Relaxed crystal structures

CoU2S5 (C2/c), relaxed in r2SCAN:
{"group": "C2/c", "cell": {"a": 14.76, "b": 6.123, "c": 7.058, "beta": 97.91}, "sites": [["Co", "4c", 0.25, 0.25, 0], ["U", "8f", 0.1087, 0.2091, 0.5832], ["S", "4e", 0, 0.0887, 0.25], ["S", "8f", 0.0966, 0.3781, 0.9277], ["S", "8f", 0.2218, 0.0689, 0.3192]]}

Ba2CoS3 (Pnma), relaxed in r2SCAN:
{"group": "Pnma", "cell": {"a": 12.089, "b": 4.199, "c": 12.508}, "sites": [["Ba", "4c", 0.1725, 0.25, 0.4775], ["Ba", "4c", 0.5118, 0.25, 0.6738], ["Co", "4c", 0.2547, 0.25, 0.197], ["S", "4c", 0.1383, 0.25, 0.0539], ["S", "4c", 0.4359, 0.25, 0.14], ["S", "4c", 0.2742, 0.25, 0.7844]]}

CoSCl6 (R-3), relaxed in r2SCAN:
{"group": "R-3", "cell": {"a": 6.033, "c": 16.191}, "sites": [["Co", "3a", 0, 0, 0], ["S", "3b", 0, 0, 0.5], ["Cl", "18f", 0.006, 0.3514, 0.2494]]}

CoPS3 (C2/m), relaxed in r2SCAN:
{"group": "C2/m", "cell": {"a": 5.899, "b": 10.254, "c": 6.866, "beta": 106.93}, "sites": [["Co", "4g", 0, 0.3314, 0], ["P", "4i", 0.0562, 0, 0.1654], ["S", "4i", 0.7419, 0, 0.2325], ["S", "8j", 0.2475, 0.1682, 0.2338]]}

CoSCl8 (I212121), relaxed in r2SCAN:
{"group": "I2_12_12_1", "cell": {"a": 14.75, "b": 7.207, "c": 19.326}, "sites": [["Co", "8d", 0.1129, 0.2453, 0.8784], ["S", "4b", 0.25, 0.4999, 0], ["S", "4a", 0.2617, 0, 0.25], ["Cl", "8d", 0.0018, 0.4587, 0.8811], ["Cl", "8d", 0.2199, 0.4678, 0.8782], ["Cl", "8d", 0.2178, 0.0199, 0.8732], ["Cl", "8d", 0.1245, 0.2329, 0.9938], ["Cl", "8d", 0.1133, 0.2511, 0.7624], ["Cl", "8d", 0.1481, 0.6916, 0.0186], ["Cl", "8d", 0.3336, 0.2128, 0.7385], ["Cl", "8d", 0.4909, 0.3866, 0.8553]]}

CoSCl8 (P1), relaxed in r2SCAN:
{"group": "P1", "cell": {"a": 7.377, "b": 12.995, "c": 11.42, "alpha": 102.6, "beta": 93.03, "gamma": 74.46}, "sites": [["Co", "1a", 0, 0, 0], ["Co", "1a", 0.7307, 0.1172, 0.2442], ["Co", "1a", 0.9386, 0.1294, 0.7727], ["Co", "1a", 0.2646, 0.5066, 0.0422], ["S", "1a", 0.7675, 0.9956, 0.4991], ["S", "1a", 0.0564, 0.3803, 0.7809], ["S", "1a", 0.3632, 0.3671, 0.2863], ["S", "1a", 0.374, 0.7556, 0.0158], ["Cl", "1a", 0.2529, 0.9433, 0.1123], ["Cl", "1a", 0.061, 0.8308, 0.8857], ["Cl", "1a", 0.9242, 0.163, 0.1319], ["Cl", "1a", 0.809, 0.9554, 0.1156], ["Cl", "1a", 0.7669, 0.0625, 0.8791], ["Cl", "1a", 0.1779, 0.0592, 0.8889], ["Cl", "1a", 0.9713, 0.0714, 0.3688], ["Cl", "1a", 0.4814, 0.1744, 0.1329], ["Cl", "1a", 0.6571, 0.2833, 0.3665], ["Cl", "1a", 0.5446, 0.0572, 0.35], ["Cl", "1a", 0.6936, 0.1861, 0.6592], ["Cl", "1a", 0.8696, 0.2897, 0.9007], ["Cl", "1a", 0.0163, 0.9674, 0.6385], ["Cl", "1a", 0.1282, 0.192, 0.6735], ["Cl", "1a", 0.5216, 0.4642, 0.1511], ["Cl", "1a", 0.0009, 0.5465, 0.9301], ["Cl", "1a", 0.1694, 0.6794, 0.1502], ["Cl", "1a", 0.3454, 0.3401, 0.9235], ["Cl", "1a", 0.4282, 0.565, 0.9213], ["Cl", "1a", 0.1057, 0.4482, 0.1647], ["Cl", "1a", 0.5714, 0.9554, 0.5896], ["Cl", "1a", 0.8747, 0.8421, 0.3939], ["Cl", "1a", 0.2304, 0.4188, 0.6696], ["Cl", "1a", 0.8091, 0.437, 0.6918], ["Cl", "1a", 0.3407, 0.504, 0.4219], ["Cl", "1a", 0.1908, 0.2988, 0.3631], ["Cl", "1a", 0.5824, 0.7355, 0.141], ["Cl", "1a", 0.5341, 0.7804, 0.8863], ["Cl", "1a", 0.3696, 0.7548, 0.428], ["Cl", "1a", 0.3957, 0.7427, 0.5998], ["Cl", "1a", 0.8494, 0.5993, 0.4836], ["Cl", "1a", 0.9198, 0.6895, 0.6353]]}

Co8S9Cl60 (C2), relaxed in r2SCAN:
{"group": "C2", "cell": {"a": 7.206, "b": 20.739, "c": 25.189, "beta": 97.5}, "sites": [["Co", "4c", 0.2934, 0.0833, 0.099], ["Co", "4c", 0.0902, 0.3334, 0.2048], ["Co", "4c", 0.6905, 0.3325, 0.4042], ["Co", "2b", 0, 0.7504, 0.5], ["Co", "2b", 0, 0.5866, 0.5], ["S", "2a", 0, 0.994, 0], ["S", "4c", 0.3038, 0.2541, 0.1007], ["S", "4c", 0.6021, 0.0042, 0.203], ["S", "4c", 0.8899, 0.2439, 0.3043], ["S", "4c", 0.1845, 0.0041, 0.3988], ["Cl", "4c", 0.0764, 0.0052, 0.0954], ["Cl", "4c", 0.5229, 0.0109, 0.0973], ["Cl", "4c", 0.0692, 0.157, 0.105], ["Cl", "4c", 0.5072, 0.1628, 0.1017], ["Cl", "4c", 0.2517, 0.0873, 0.0106], ["Cl", "4c", 0.3392, 0.0781, 0.1906], ["Cl", "4c", 0.876, 0.2555, 0.2085], ["Cl", "4c", 0.3214, 0.261, 0.2066], ["Cl", "4c", 0.8615, 0.4074, 0.1987], ["Cl", "4c", 0.303, 0.4125, 0.2019], ["Cl", "4c", 0.0522, 0.3279, 0.1133], ["Cl", "4c", 0.127, 0.3382, 0.2933], ["Cl", "4c", 0.9039, 0.2544, 0.3995], ["Cl", "4c", 0.4578, 0.259, 0.4099], ["Cl", "4c", 0.918, 0.405, 0.4059], ["Cl", "4c", 0.4858, 0.4138, 0.4074], ["Cl", "4c", 0.6363, 0.3328, 0.3155], ["Cl", "4c", 0.7271, 0.3239, 0.4947], ["Cl", "4c", 0.7077, 0.1689, 0.4983], ["Cl", "4c", 0.7203, 0.0121, 0.4973], ["Cl", "4c", 0.4441, 0.0839, 0.4097], ["Cl", "4c", 0.2089, 0.928, -0.0086], ["Cl", "4c", 0.1119, 0.1797, 0.3119], ["Cl", "4c", 0.6784, 0.1755, 0.2963], ["Cl", "4c", 0.2404, 0.2574, 0.0183], ["Cl", "4c", 0.5244, 0.3188, 0.1061], ["Cl", "4c", 0.6162, 0.0076, 0.2854], ["Cl", "4c", 0.8178, 0.0687, 0.1971], ["Cl", "4c", 0.1652, 0.0035, 0.3162], ["Cl", "4c", 0.9717, 0.0692, 0.4038]]}

Co8S9Cl60 (P3), relaxed in r2SCAN:
{"group": "P3", "cell": {"a": 11.503, "c": 20.087}, "sites": [["Co", "1b", "1/3", "2/3", -0.0003], ["Co", "1c", "2/3", "1/3", 0], ["Co", "3d", 0.1673, 0.3336, -0.0002], ["Co", "3d", 0.3336, 0.1664, -0.0001], ["S", "1b", "1/3", "2/3", 0.4642], ["S", "3d", 0.4402, 0.9019, 0.2946], ["S", "1c", "2/3", "1/3", 0.5427], ["S", "3d", 0.8301, 0.5663, 0.7072], ["S", "1a", 0, 0, 0.3764], ["Cl", "3d", 0.1785, -0.0006, 0.0631], ["Cl", "3d", 0.6787, 0.0007, 0.0625], ["Cl", "3d", 0.1799, 0.4999, 0.0628], ["Cl", "3d", 0.6783, 0.4999, 0.0631], ["Cl", "3d", 0.8217, 0.0006, 0.9367], ["Cl", "3d", 0.3216, -0.0009, 0.9371], ["Cl", "3d", 0.8205, 0.5003, 0.9369], ["Cl", "3d", 0.3221, 0.5, 0.9366], ["Cl", "1b", "1/3", "2/3", 0.2242], ["Cl", "3d", 0.4142, 0.8465, 0.515], ["Cl", "3d", 0.2377, 0.4561, 0.3721], ["Cl", "3d", 0.5126, 0.0592, 0.3618], ["Cl", "3d", 0.6107, 0.9797, 0.2348], ["Cl", "3d", 0.3332, 0.9643, 0.2349], ["Cl", "1c", "2/3", "1/3", 0.7753], ["Cl", "3d", 0.7807, 0.5114, 0.4909], ["Cl", "3d", 0.5242, 0.1244, 0.6287], ["Cl", "3d", 0.9374, 0.7209, 0.6405], ["Cl", "3d", 0.9897, 0.5961, 0.7663], ["Cl", "3d", 0.763, 0.6672, 0.7674], ["Cl", "3d", 0.8909, 0.778, 0.3857], ["Cl", "1a", 0, 0, 0.2758]]}

Co8S9Cl60 (P2), relaxed in r2SCAN:
{"group": "P2", "cell": {"a": 30.185, "b": 10.434, "c": 6.242, "beta": 108.66}, "sites": [["Co", "2e", 0.1016, 0.167, 0.0153], ["Co", "2e", 0.201, 0.6669, -0.0274], ["Co", "2e", 0.4048, 0.6663, -0.0006], ["Co", "1c", 0.5, 0.5015, 0], ["Co", "1c", 0.5, 0.1779, 0], ["S", "1a", 0, 0.9894, 0], ["S", "2e", 0.0983, 0.507, -0.0073], ["S", "2e", 0.2039, 0.0071, -0.0056], ["S", "2e", 0.3027, 0.4892, -0.015], ["S", "2e", 0.3975, 0.0067, -0.0148], ["Cl", "2e", 0.1446, 0.0143, 0.2294], ["Cl", "2e", 0.147, 0.3168, 0.2292], ["Cl", "2e", 0.0534, 0.0185, 0.7906], ["Cl", "2e", 0.0586, 0.323, 0.7858], ["Cl", "2e", 0.1476, 0.1584, 0.7899], ["Cl", "2e", 0.0554, 0.1721, 0.2297], ["Cl", "2e", 0.2494, 0.5186, 0.1963], ["Cl", "2e", 0.2438, 0.8231, 0.2021], ["Cl", "2e", 0.1579, 0.5142, 0.7586], ["Cl", "2e", 0.1554, 0.8164, 0.7584], ["Cl", "2e", 0.2473, 0.6727, 0.7587], ["Cl", "2e", 0.1549, 0.6582, 0.1977], ["Cl", "2e", 0.4512, 0.5138, 0.2066], ["Cl", "2e", 0.4488, 0.8182, 0.212], ["Cl", "2e", 0.3564, 0.517, 0.7766], ["Cl", "2e", 0.362, 0.8213, 0.774], ["Cl", "2e", 0.4521, 0.6493, 0.7837], ["Cl", "2e", 0.3594, 0.6664, 0.2198], ["Cl", "2e", 0.4605, 0.3406, 0.7782], ["Cl", "2e", 0.4578, 0.0311, 0.7637], ["Cl", "2e", 0.4485, 0.1733, 0.1911], ["Cl", "2e", 0.0393, 0.8568, 0.2311], ["Cl", "2e", 0.3414, 0.354, 0.2138], ["Cl", "2e", 0.2627, 0.3581, 0.7524], ["Cl", "2e", 0.0618, 0.517, 0.2206], ["Cl", "2e", 0.055, 0.6334, 0.7578], ["Cl", "2e", 0.2403, 0.0171, 0.7662], ["Cl", "2e", 0.2471, 0.1339, 0.2288], ["Cl", "2e", 0.3598, 0.008, 0.209], ["Cl", "2e", 0.3523, 0.1286, 0.7453]]}
